Relaxed surfaces of ZnNi4O5 (C2/m)

Miller indices refer to the conventional cell with roughly a = 10.0 Å, b = 3.0 Å, c = 7.4 Å, beta = 119.5°. A slab's termination, or an adsorbate's site, needn't be the most stable one. Unless it was free, the lattice is the bulk crystal's, which may come from another functional.

A (31-2) slab (40 Ni, 50 O and 10 Zn atoms), relaxed in r2SCAN+U:
100
Lattice="6.6379 0 0 0.0056 13.2882 0 0 0 22.4155" pbc="T T F"
O 1.994 0.668 7.019
Ni 3.982 1.331 7.044
O 5.971 1.995 6.993
Ni 1.339 2.655 7.048
O 3.323 3.322 7.025
Ni 5.313 3.988 7.037
O 0.677 4.642 7.017
O 4.646 5.98 7.013
Zn 0.007 6.636 7.022
O 1.997 7.312 7.019
Ni 3.985 7.975 7.044
O 5.974 8.64 6.993
Ni 1.341 9.299 7.048
O 3.326 9.966 7.025
Ni 5.315 10.632 7.037
O 0.68 11.286 7.017
O 4.649 12.624 7.013
Zn 0.01 13.28 7.022
Ni 2.662 5.311 7.051
Ni 2.665 11.955 7.051
Ni 1.984 0.664 9.106
O 3.962 1.329 9.104
Zn 5.975 1.989 9.089
O 1.339 2.668 9.11
Ni 3.317 3.329 9.099
O 5.301 4.004 9.087
Ni 0.666 4.652 9.103
O 2.653 5.32 9.107
Ni 4.645 5.987 9.096
O 0.009 6.628 9.143
Ni 1.987 7.308 9.106
O 3.965 7.973 9.104
Zn 5.977 8.633 9.089
O 1.342 9.312 9.11
Ni 3.32 9.973 9.099
O 5.304 10.648 9.087
Ni 0.669 11.296 9.103
O 2.656 11.964 9.107
Ni 4.648 12.631 9.096
O 0.012 13.272 9.143
Ni 6.637 0 11.216
O 1.986 0.669 11.208
Ni 3.973 1.338 11.2
O 5.98 1.989 11.217
Ni 1.325 2.659 11.211
O 3.302 3.328 11.204
Zn 5.306 3.991 11.208
O 0.673 4.654 11.212
Ni 2.65 5.323 11.205
O 4.633 5.994 11.198
Ni 6.64 6.644 11.216
O 1.989 7.313 11.208
Ni 3.976 7.982 11.2
O 5.983 8.633 11.217
Ni 1.328 9.303 11.211
O 3.304 9.972 11.204
Zn 5.309 10.635 11.208
O 0.676 11.298 11.212
Ni 2.653 11.967 11.205
O 4.635 12.638 11.198
O 0.01 0.01 13.311
Ni 1.988 0.674 13.31
O 3.966 1.355 13.272
Ni 5.968 1.995 13.319
O 1.322 2.662 13.308
Ni 3.309 3.33 13.313
O 5.312 3.978 13.328
Ni 0.658 4.653 13.316
O 2.636 5.314 13.306
Zn 4.638 5.994 13.327
O 0.013 6.654 13.311
Ni 1.991 7.318 13.31
O 3.969 7.999 13.272
Ni 5.971 8.639 13.319
O 1.325 9.306 13.308
Ni 3.312 9.974 13.313
O 5.314 10.622 13.328
Ni 0.661 11.297 13.316
O 2.639 11.959 13.306
Zn 4.641 12.638 13.327
Ni 6.628 0.008 15.371
O 1.978 0.67 15.396
Zn 3.968 1.346 15.393
O 5.967 2.003 15.402
Ni 1.313 2.671 15.364
O 3.298 3.34 15.399
Ni 5.3 3.994 15.378
O 0.652 4.66 15.391
Ni 2.637 5.327 15.367
O 4.642 5.987 15.423
Ni 6.631 6.652 15.371
O 1.981 7.314 15.396
Zn 3.97 7.99 15.393
O 5.97 8.647 15.402
Ni 1.316 9.316 15.364
O 3.301 9.984 15.399
Ni 5.303 10.639 15.378
O 0.655 11.304 15.391
Ni 2.639 11.971 15.367
O 4.645 12.631 15.423

A (101) slab (40 Ni, 50 O and 10 Zn atoms), relaxed in r2SCAN+U:
100
Lattice="2.9729 0 0 0 29.6848 0 0 0 22.4033" pbc="T T F"
Zn 0 0.007 7.023
O 1.486 1.499 7.011
Ni 0 2.985 7.046
O 1.486 4.457 7.022
Ni 0 5.94 7.039
O 1.486 7.419 7.015
Ni 0 8.896 7.04
O 1.486 10.385 7.005
Ni 0 11.873 7.04
O 1.486 13.354 6.998
Zn 0 14.849 7.023
O 1.486 16.342 7.011
Ni 0 17.827 7.046
O 1.486 19.3 7.022
Ni 0 20.782 7.039
O 1.486 22.261 7.015
Ni 0 23.738 7.04
O 1.486 25.228 7.005
Ni 0 26.715 7.04
O 1.486 28.197 6.998
O 0 0.007 9.136
Ni 1.486 1.481 9.102
O 0 2.962 9.103
Ni 1.486 4.442 9.094
O 0 5.923 9.09
Ni 1.486 7.406 9.093
O 0 8.869 9.1
Zn 1.486 10.388 9.087
O 0 11.906 9.101
Ni 1.486 13.375 9.097
O 0 14.85 9.136
Ni 1.486 16.324 9.102
O 0 17.804 9.103
Ni 1.486 19.284 9.094
O 0 20.765 9.09
Ni 1.486 22.248 9.093
O 0 23.712 9.1
Zn 1.486 25.23 9.087
O 0 26.748 9.101
Ni 1.486 28.217 9.097
O 1.486 1.479 11.205
Ni 0 2.955 11.202
O 1.486 4.426 11.196
Zn 0 5.932 11.202
O 1.486 7.437 11.207
Ni 0 8.908 11.202
O 1.486 10.384 11.198
Ni 0 11.876 11.195
O 1.486 13.353 11.202
Ni 0 14.829 11.208
O 1.486 16.321 11.205
Ni 0 17.797 11.202
O 1.486 19.268 11.196
Zn 0 20.774 11.202
O 1.486 22.28 11.207
Ni 0 23.751 11.202
O 1.486 25.227 11.198
Ni 0 26.719 11.195
O 1.486 28.195 11.202
Ni 0 29.672 11.208
Zn 1.486 1.476 13.316
O 0 2.994 13.303
Ni 1.486 4.457 13.311
O 0 5.94 13.314
Ni 1.486 7.421 13.309
O 0 8.901 13.3
Ni 1.486 10.382 13.302
O 0 11.856 13.267
Ni 1.486 13.331 13.306
O 0 14.8 13.302
Zn 1.486 16.318 13.316
O 0 17.836 13.303
Ni 1.486 19.3 13.311
O 0 20.783 13.314
Ni 1.486 22.264 13.309
O 0 23.744 13.3
Ni 1.486 25.224 13.302
O 0 26.698 13.267
Ni 1.486 28.173 13.306
O 0 29.642 13.302
O 1.486 1.478 15.398
Ni 0 2.967 15.363
O 1.486 4.444 15.389
Ni 0 5.924 15.364
O 1.486 7.406 15.381
Ni 0 8.879 15.357
O 1.486 10.364 15.393
Zn 0 11.856 15.38
O 1.486 13.351 15.406
Ni 0 14.833 15.364
O 1.486 16.32 15.398
Ni 0 17.81 15.363
O 1.486 19.287 15.389
Ni 0 20.766 15.364
O 1.486 22.248 15.381
Ni 0 23.721 15.357
O 1.486 25.206 15.393
Zn 0 26.699 15.38
O 1.486 28.194 15.406
Ni 0 29.675 15.364
